Relaxed structures: P-6m2 WN(0001) on R-3m Sb2Te3(0001)

9 cells of WN(0001) on 4 of Sb2Te3(0001), with [2-1-10] along [1-210]; the film is strained by +0.4% and +0.4% in the plane and −0.1% along its normal. The learned potential PET-MAD placed the film on the substrate, for up to three pairs of terminations. DFT then relaxed up to 6 Å on each side of the interface, with the rest of the substrate held and the rest of the film rigid, and the same atoms of each slab alone.

The interface (36 N, 24 Sb, 36 Te and 36 W atoms), relaxed in r2SCAN+rVV10:
132
Lattice="8.5641 0 0 -4.2821 7.4168 0 0 0 53.76" pbc="T T F"
Te 0.005 0 6.64
Te 4.287 0 6.64
Te -2.136 3.709 6.64
Te 2.146 3.709 6.64
Sb 2.145 1.239 8.331
Sb 6.427 1.239 8.331
Sb 0.004 4.948 8.331
Sb 4.286 4.948 8.331
Te 0.002 2.474 10.303
Te 4.284 2.474 10.303
Te -2.139 6.183 10.303
Te 2.143 6.183 10.303
Sb 0 0 12.271
Sb 4.282 0 12.271
Sb -2.141 3.708 12.271
Sb 2.141 3.708 12.271
Te 2.141 1.236 13.972
Te 6.423 1.236 13.972
Te 0 4.944 13.972
Te 4.282 4.944 13.972
Te 0 2.472 17.001
Te 4.282 2.472 17.001
Te -2.141 6.181 17.001
Te 2.141 6.181 17.001
Sb 0 0 18.702
Sb 4.282 0 18.702
Sb -2.141 3.708 18.702
Sb 2.141 3.708 18.702
Te 2.141 1.236 20.676
Te 6.423 1.236 20.676
Te 0 4.944 20.676
Te 4.282 4.944 20.676
Sb 0 2.472 22.649
Sb 4.282 2.472 22.649
Sb -2.141 6.181 22.649
Sb 2.141 6.181 22.649
Te 0 0 24.351
Te 4.282 0 24.351
Te -2.141 3.708 24.351
Te 2.141 3.708 24.351
Te 2.141 1.236 27.38
Te 6.423 1.236 27.38
Te 0 4.944 27.38
Te 4.282 4.944 27.38
Sb 0 2.472 29.081
Sb 4.282 2.472 29.081
Sb -2.141 6.181 29.081
Sb 2.141 6.181 29.081
Te 4.26 0.031 31.01
Te 2.176 3.735 31.089
Te -2.168 3.754 31.069
Te 4.272 7.334 31.149
Sb 1.994 1.336 32.804
Sb 6.484 1.303 32.832
Sb -0.026 5.049 32.883
Te -0.058 2.571 34.584
Sb 4.225 4.491 34.6
Te -2.135 6.149 34.998
Te 2.078 6.214 34.979
Te 4.262 1.492 35.233
W -0.003 2.436 37.296
W 2.835 2.426 37.41
W 5.702 2.413 37.405
W -1.429 4.917 37.381
W 1.429 4.912 37.386
W 4.283 4.872 37.373
W -2.88 7.367 37.411
W 2.868 7.356 37.407
W 0 7.381 37.464
N 0 0.803 38.815
N 5.717 0.771 38.845
N -1.411 3.252 38.783
N 1.4 3.251 38.8
N 2.852 0.779 38.854
N 4.283 3.259 38.856
N -2.848 5.717 38.862
N 0.007 5.717 38.856
N 2.864 5.708 38.855
W -0.029 2.45 40.233
W 2.836 2.439 40.239
W 5.715 2.445 40.241
W -1.421 4.888 40.242
W 1.431 4.902 40.246
W -2.866 7.389 40.246
W 2.857 7.374 40.24
W 4.277 4.908 40.254
W -0.018 7.383 40.265
N -0.017 0.795 41.69
N 2.837 0.802 41.688
N 5.691 0.795 41.69
N -1.454 3.27 41.693
N 1.41 3.269 41.689
N 4.263 3.259 41.686
N -2.862 5.743 41.682
N -0.014 5.744 41.697
N 2.836 5.744 41.695
W -0.027 2.452 43.115
W 2.828 2.452 43.115
W 5.683 2.452 43.115
W -1.454 4.925 43.115
W 1.401 4.925 43.115
W 4.255 4.925 43.115
W -2.882 7.397 43.115
W -0.027 7.397 43.115
W 2.828 7.397 43.115
N -0.026 0.805 44.481
N 2.828 0.805 44.481
N 5.683 0.805 44.481
N -1.454 3.277 44.481
N 1.401 3.277 44.481
N 4.256 3.277 44.481
N -2.881 5.75 44.481
N -0.026 5.75 44.481
N 2.828 5.75 44.481
W -0.026 2.457 46.021
W 2.828 2.457 46.021
W 5.683 2.457 46.021
W -1.454 4.929 46.021
W 1.401 4.929 46.021
W 4.256 4.929 46.021
W -2.881 7.401 46.021
W -0.026 7.401 46.021
W 2.828 7.401 46.021
N -0.026 0.81 47.145
N 2.828 0.81 47.145
N 5.683 0.81 47.145
N -1.454 3.282 47.145
N 1.401 3.282 47.145
N 4.256 3.282 47.145
N -2.881 5.755 47.145
N -0.026 5.755 47.145
N 2.828 5.755 47.145

The strained slab of P-6m2 WN(0001) alone (36 N and 36 W atoms), relaxed in r2SCAN+rVV10:
72
Lattice="8.5641 0 0 -4.2821 7.4168 0 0 0 23.04" pbc="T T F"
W 0.026 2.449 6.651
W 2.881 2.449 6.651
W 5.735 2.449 6.651
W -1.401 4.921 6.651
W 1.453 4.921 6.651
W 4.308 4.921 6.651
W -2.829 7.394 6.651
W 0.026 7.394 6.651
W 2.881 7.394 6.651
N 0.025 0.802 8.07
N 2.88 0.801 8.07
N 5.734 0.802 8.07
N -1.402 3.274 8.07
N 1.452 3.274 8.07
N 4.307 3.274 8.07
N -2.83 5.746 8.07
N 0.025 5.746 8.07
N 2.88 5.746 8.07
W 0.016 2.456 9.461
W 2.87 2.455 9.461
W 5.725 2.455 9.461
W -1.412 4.928 9.461
W 1.443 4.928 9.461
W 4.298 4.928 9.461
W -2.839 7.4 9.461
W 0.016 7.4 9.461
W 2.87 7.4 9.461
N -0.004 0.819 10.917
N 2.85 0.819 10.917
N 5.705 0.819 10.917
N -1.432 3.291 10.917
N 1.423 3.291 10.917
N 4.278 3.291 10.917
N -2.859 5.763 10.917
N -0.004 5.763 10.917
N 2.85 5.763 10.917
W -0.009 2.47 12.338
W 2.846 2.47 12.338
W 5.701 2.47 12.338
W -1.436 4.942 12.338
W 1.419 4.942 12.338
W 4.274 4.942 12.338
W -2.863 7.414 12.338
W -0.009 7.414 12.338
W 2.846 7.414 12.338
N -0.008 0.822 13.704
N 2.847 0.822 13.704
N 5.701 0.822 13.704
N -1.435 3.295 13.704
N 1.419 3.295 13.704
N 4.274 3.295 13.704
N -2.863 5.767 13.704
N -0.008 5.767 13.704
N 2.847 5.767 13.704
W 1.419 0.002 15.244
W 4.274 0.002 15.244
W 7.128 0.002 15.244
W -0.008 2.474 15.244
W 2.847 2.474 15.244
W 5.701 2.474 15.244
W -1.436 4.946 15.244
W 1.419 4.946 15.244
W 4.274 4.946 15.244
N -0.008 0.827 16.369
N 2.846 0.827 16.369
N 5.701 0.827 16.369
N -1.436 3.3 16.369
N 1.419 3.3 16.369
N 4.274 3.3 16.369
N -2.863 5.772 16.369
N -0.008 5.772 16.369
N 2.846 5.772 16.369

The interface (36 N, 24 Sb, 36 Te and 36 W atoms), relaxed in r2SCAN+rVV10:
132
Lattice="8.5641 0 0 -4.2821 7.4168 0 0 0 53.76" pbc="T T F"
Te 0.005 0 6.681
Te 4.287 0 6.681
Te -2.136 3.709 6.681
Te 2.146 3.709 6.681
Sb 2.145 1.239 8.373
Sb 6.427 1.239 8.373
Sb 0.004 4.948 8.373
Sb 4.286 4.948 8.373
Te 0.002 2.474 10.345
Te 4.284 2.474 10.345
Te -2.139 6.183 10.345
Te 2.143 6.183 10.345
Sb 0 0 12.312
Sb 4.282 0 12.312
Sb -2.141 3.708 12.312
Sb 2.141 3.708 12.312
Te 2.141 1.236 14.013
Te 6.423 1.236 14.013
Te 0 4.944 14.013
Te 4.282 4.944 14.013
Te 0 2.472 17.042
Te 4.282 2.472 17.042
Te -2.141 6.181 17.042
Te 2.141 6.181 17.042
Sb 0 0 18.743
Sb 4.282 0 18.743
Sb -2.141 3.708 18.743
Sb 2.141 3.708 18.743
Te 2.141 1.236 20.717
Te 6.423 1.236 20.717
Te 0 4.944 20.717
Te 4.282 4.944 20.717
Sb 0 2.472 22.691
Sb 4.282 2.472 22.691
Sb -2.141 6.181 22.691
Sb 2.141 6.181 22.691
Te 0 0 24.392
Te 4.282 0 24.392
Te -2.141 3.708 24.392
Te 2.141 3.708 24.392
Te 2.141 1.236 27.421
Te 6.423 1.236 27.421
Te 0 4.944 27.421
Te 4.282 4.944 27.421
Sb 0 2.472 29.122
Sb 4.282 2.472 29.122
Sb -2.141 6.181 29.122
Sb 2.141 6.181 29.122
Te 2.113 3.724 31.042
Te 4.265 0.006 31.055
Te 6.41 3.719 31.055
Te 8.537 0.014 31.227
Sb -0.01 4.95 33.029
Sb 2.108 1.243 33.167
Sb 6.399 1.249 33.183
Sb 4.258 4.968 33.165
Te -0.03 2.485 34.775
Te -2.185 6.204 34.777
Te 2.115 6.199 34.775
Te 4.242 2.493 35.032
N 4.302 2.448 37.31
N -1.402 2.446 37.367
N 1.442 2.446 37.365
N -2.831 4.925 37.366
N 0.021 4.919 37.358
N 2.874 4.925 37.365
N -4.262 7.392 37.361
N -1.41 7.386 37.366
N 1.451 7.388 37.367
W 0.015 1.624 38.523
W 2.858 1.62 38.522
W 5.734 1.621 38.523
W -1.411 4.101 38.52
W 1.438 4.101 38.519
W 4.297 4.112 38.523
W -2.843 6.573 38.526
W 0.014 6.568 38.52
W 2.871 6.572 38.523
N -1.407 2.45 40.016
N 1.441 2.449 40.016
N 4.301 2.448 39.986
N -2.837 4.925 40.015
N 0.017 4.921 40.011
N 2.87 4.925 40.016
N -4.268 7.395 40.021
N -1.413 7.391 40.015
N 1.445 7.391 40.016
W 0.015 1.628 41.401
W 2.873 1.629 41.395
W 5.721 1.628 41.398
W -1.413 4.099 41.398
W 1.443 4.098 41.398
W 4.297 4.095 41.395
W -2.842 6.572 41.401
W 0.014 6.571 41.398
W 2.868 6.57 41.401
N -1.413 2.452 42.82
N 1.442 2.452 42.82
N 4.297 2.452 42.82
N -2.84 4.924 42.82
N 0.015 4.924 42.82
N 2.869 4.924 42.82
N -4.267 7.396 42.82
N -1.413 7.396 42.82
N 1.442 7.396 42.82
W 0.015 1.634 44.267
W 2.869 1.634 44.267
W 5.724 1.634 44.267
W -1.413 4.106 44.267
W 1.442 4.106 44.267
W 4.297 4.106 44.267
W -2.84 6.579 44.267
W 0.015 6.579 44.267
W 2.869 6.579 44.267
N -1.413 2.457 45.638
N 1.442 2.457 45.638
N 4.296 2.457 45.638
N -2.84 4.929 45.638
N 0.014 4.929 45.638
N 2.869 4.929 45.638
N -4.268 7.402 45.638
N -1.413 7.402 45.638
N 1.442 7.402 45.638
W 0.012 1.633 47.063
W 2.867 1.633 47.063
W 5.721 1.633 47.063
W -1.415 4.105 47.063
W 1.439 4.105 47.063
W 4.294 4.105 47.063
W -2.843 6.577 47.063
W 0.012 6.577 47.063
W 2.867 6.577 47.063

The strained slab of P-6m2 WN(0001) alone (36 N and 36 W atoms), relaxed in r2SCAN+rVV10:
72
Lattice="8.5641 0 0 -4.2821 7.4168 0 0 0 23.04" pbc="T T F"
N 1.44 2.449 6.681
N 4.295 2.449 6.68
N 7.149 2.449 6.68
N -2.842 4.921 6.68
N 0.013 4.921 6.681
N 2.867 4.921 6.681
N -1.414 7.394 6.68
N 1.44 7.394 6.68
N 4.295 7.394 6.68
W 0.008 1.628 7.799
W 2.863 1.628 7.799
W 5.717 1.628 7.798
W -1.419 4.1 7.799
W 1.435 4.1 7.8
W 4.29 4.1 7.799
W -2.847 6.572 7.799
W 0.008 6.572 7.799
W 2.863 6.572 7.799
N 1.439 2.448 9.329
N 4.294 2.448 9.329
N 7.148 2.448 9.329
N 0.012 4.92 9.329
N 2.866 4.921 9.329
N 5.721 4.921 9.329
N -1.416 7.393 9.329
N 1.439 7.393 9.329
N 4.294 7.393 9.329
W 0.012 1.623 10.699
W 2.866 1.623 10.699
W 5.721 1.623 10.699
W -1.416 4.095 10.699
W 1.439 4.095 10.699
W 4.294 4.095 10.699
W -2.843 6.568 10.699
W 0.012 6.568 10.699
W 2.866 6.568 10.699
N 1.439 2.448 12.124
N 4.293 2.448 12.124
N 7.148 2.448 12.124
N 0.011 4.92 12.124
N 2.866 4.92 12.124
N 5.721 4.92 12.124
N -1.416 7.392 12.124
N 1.439 7.392 12.124
N 4.293 7.392 12.124
W 0.011 1.63 13.571
W 2.866 1.63 13.571
W 5.721 1.63 13.571
W -1.416 4.102 13.571
W 1.439 4.102 13.571
W 4.293 4.102 13.571
W -2.843 6.575 13.571
W 0.011 6.575 13.571
W 2.866 6.575 13.571
N -1.416 2.453 14.942
N 1.438 2.453 14.942
N 4.293 2.453 14.942
N -2.844 4.926 14.942
N 0.011 4.926 14.942
N 2.866 4.926 14.942
N -4.271 7.398 14.942
N -1.416 7.398 14.942
N 1.438 7.398 14.942
W 0.009 1.629 16.367
W 2.863 1.629 16.367
W 5.718 1.629 16.367
W -1.419 4.101 16.367
W 1.436 4.101 16.367
W 4.291 4.101 16.367
W -2.846 6.573 16.367
W 0.009 6.573 16.367
W 2.863 6.573 16.367
